Relaxed structures: P4/nmm TaMoN(001) on P63mc AlN(10-10)

5 cells of TaMoN(001) on 3 of AlN(10-10), with [100] along [1-210]; the film is strained by +1.0% and −2.9% in the plane and +0.8% along its normal. The learned potential PET-MAD placed the film on the substrate, for up to three pairs of terminations. DFT then relaxed up to 6 Å on each side of the interface, with the rest of the substrate held and the rest of the film rigid, and the same atoms of each slab alone.

The interface (42 Al, 20 Mo, 62 N and 20 Ta atoms), relaxed in r2SCAN+rVV10:
144
Lattice="3.1016 0 0 0 14.9154 0 0 0 46.08" pbc="T T F"
N 3.1 3.088 6.622
N 3.1 8.06 6.622
N 3.1 13.032 6.622
Al 3.099 4.838 6.818
Al 3.099 9.81 6.818
Al 3.099 14.782 6.818
Al 1.55 2.504 7.388
Al 1.55 7.476 7.388
Al 1.55 12.448 7.388
N 1.548 0.605 7.451
N 1.548 5.576 7.451
N 1.548 10.548 7.451
N 1.55 3.065 9.261
Al 1.55 4.949 9.297
N 1.55 8.037 9.261
Al 1.55 9.921 9.297
N 1.55 13.008 9.261
Al 1.55 14.893 9.297
N 3.1 0.586 10.148
Al 3.1 2.49 10.144
N 3.1 5.558 10.148
Al 3.1 7.461 10.144
N 3.1 10.53 10.148
Al 3.1 12.433 10.144
N 0 3.066 11.942
Al 0 4.963 11.942
N 0 8.038 11.942
Al 0 9.935 11.942
N 0 13.01 11.942
Al 0 14.907 11.942
N 1.551 0.58 12.838
Al 1.551 2.478 12.838
N 1.551 5.552 12.838
Al 1.551 7.449 12.838
N 1.551 10.524 12.838
Al 1.551 12.421 12.838
N 1.551 3.066 14.628
Al 1.551 4.963 14.628
N 1.551 8.038 14.628
Al 1.551 9.935 14.628
N 1.551 13.01 14.628
Al 1.551 14.907 14.628
N 0 0.58 15.524
Al 0 2.478 15.524
N 0 5.552 15.524
Al 0 7.449 15.524
N 0 10.524 15.524
Al 0 12.421 15.524
N 0 3.066 17.314
Al 0 4.963 17.314
N 0 8.038 17.314
Al 0 9.935 17.314
N 0 13.01 17.314
Al 0 14.907 17.314
N 1.551 0.58 18.21
Al 1.551 2.478 18.21
N 1.551 5.552 18.21
Al 1.551 7.449 18.21
N 1.551 10.524 18.21
Al 1.551 12.421 18.21
N 1.551 3.089 19.989
Al 1.551 4.985 20.039
N 1.551 8.03 20.024
Al 1.551 9.932 20.033
N 1.551 13.006 19.964
Al 1.551 14.905 19.987
Al 0 12.393 20.811
N 0 0.594 20.856
Al 0 2.48 20.861
Al 0 7.466 20.926
N 0 10.509 20.942
N 0 5.558 20.982
N 0 13.05 22.523
Al 0 14.893 22.639
N 0 2.968 22.667
Al 0 4.868 22.81
N 0 8.139 22.763
Al 0 10.102 22.852
Al 1.551 12.623 23.377
Al 1.551 2.28 23.539
Al 1.551 7.368 23.478
N 1.551 0.343 23.582
N 1.551 5.545 23.647
N 1.551 10.805 23.664
N 0 12.99 25.51
N 0 7.078 25.735
N 0 4.061 25.829
Ta 1.551 14.583 25.845
N 0 1.137 25.892
Ta 1.551 5.521 25.915
N 0.001 9.95 25.893
Ta 1.551 11.425 25.914
Ta 1.551 2.624 26.167
Ta 1.551 8.533 26.212
Mo 0.001 12.999 27.765
Mo 0 1.014 28.009
Mo 0 4.082 28.026
Mo 0 7.007 27.952
Mo 0 10.058 28.015
Mo 1.551 11.539 29.437
Mo 1.551 14.444 29.432
Mo 1.551 2.538 29.469
Mo 1.551 5.546 29.466
Mo 1.551 8.517 29.459
Ta 0 1.059 31.309
Ta 0 4.042 31.309
Ta 0 7.025 31.309
Ta 0 10.008 31.309
Ta 0 12.991 31.309
N 1.551 2.55 31.65
N 1.551 5.534 31.65
N 1.551 8.517 31.65
N 1.551 11.5 31.65
N 1.551 14.483 31.65
N 0 1.059 33.579
N 0 4.042 33.579
N 0 7.025 33.579
N 0 10.008 33.579
N 0 12.991 33.579
Ta 1.551 2.551 33.919
Ta 1.551 5.534 33.919
Ta 1.551 8.517 33.919
Ta 1.551 11.5 33.919
Ta 1.551 14.483 33.919
Mo 3.096 1.056 35.761
Mo 3.096 4.04 35.761
Mo 3.096 7.023 35.761
Mo 3.096 10.006 35.761
Mo 3.096 12.989 35.761
Mo 1.546 2.548 37.261
Mo 1.546 5.531 37.261
Mo 1.546 8.514 37.261
Mo 1.546 11.497 37.261
Mo 1.546 14.48 37.261
Ta 3.099 1.054 39.107
Ta 3.099 4.037 39.107
Ta 3.099 7.02 39.107
Ta 3.099 10.003 39.107
Ta 3.099 12.986 39.107
N 1.548 2.545 39.471
N 1.548 5.528 39.471
N 1.548 8.511 39.471
N 1.548 11.494 39.471
N 1.548 14.477 39.471

The strained slab of P4/nmm TaMoN(001) alone (20 Mo, 20 N and 20 Ta atoms), relaxed in r2SCAN+rVV10:
60
Lattice="3.1016 0 0 0 14.9154 0 0 0 26.88" pbc="T T F"
N 0.004 1.049 6.56
N 0.004 4.032 6.56
N 0.004 7.015 6.56
N 0.004 9.998 6.56
N 0.004 12.981 6.56
Ta 1.555 2.54 6.946
Ta 1.555 5.523 6.946
Ta 1.555 8.506 6.946
Ta 1.555 11.489 6.946
Ta 1.555 14.473 6.946
Mo 0.004 1.049 8.773
Mo 0.004 4.032 8.773
Mo 0.004 7.015 8.773
Mo 0.004 9.998 8.773
Mo 0.004 12.981 8.773
Mo 1.555 2.54 10.284
Mo 1.555 5.523 10.284
Mo 1.555 8.506 10.284
Mo 1.555 11.489 10.284
Mo 1.555 14.472 10.284
Ta 0.004 1.049 12.135
Ta 0.004 4.032 12.135
Ta 0.004 7.015 12.135
Ta 0.004 9.998 12.135
Ta 0.004 12.981 12.135
N 1.555 2.54 12.476
N 1.555 5.523 12.476
N 1.555 8.506 12.476
N 1.555 11.489 12.476
N 1.555 14.472 12.476
N 0.004 1.049 14.405
N 0.004 4.032 14.405
N 0.004 7.015 14.405
N 0.004 9.998 14.405
N 0.004 12.981 14.405
Ta 1.555 2.54 14.745
Ta 1.555 5.523 14.745
Ta 1.555 8.507 14.745
Ta 1.555 11.49 14.745
Ta 1.555 14.473 14.745
Mo 3.099 1.046 16.587
Mo 3.099 4.029 16.587
Mo 3.099 7.012 16.587
Mo 3.099 9.995 16.587
Mo 3.099 12.978 16.587
Mo 1.55 2.537 18.087
Mo 1.55 5.52 18.087
Mo 1.55 8.503 18.087
Mo 1.55 11.486 18.087
Mo 1.55 14.47 18.087
Ta 0.002 1.044 19.933
Ta 0.002 4.027 19.933
Ta 0.002 7.01 19.933
Ta 0.002 9.993 19.933
Ta 0.002 12.976 19.933
N 1.552 2.534 20.297
N 1.552 5.518 20.297
N 1.552 8.501 20.297
N 1.552 11.484 20.297
N 1.552 14.467 20.297
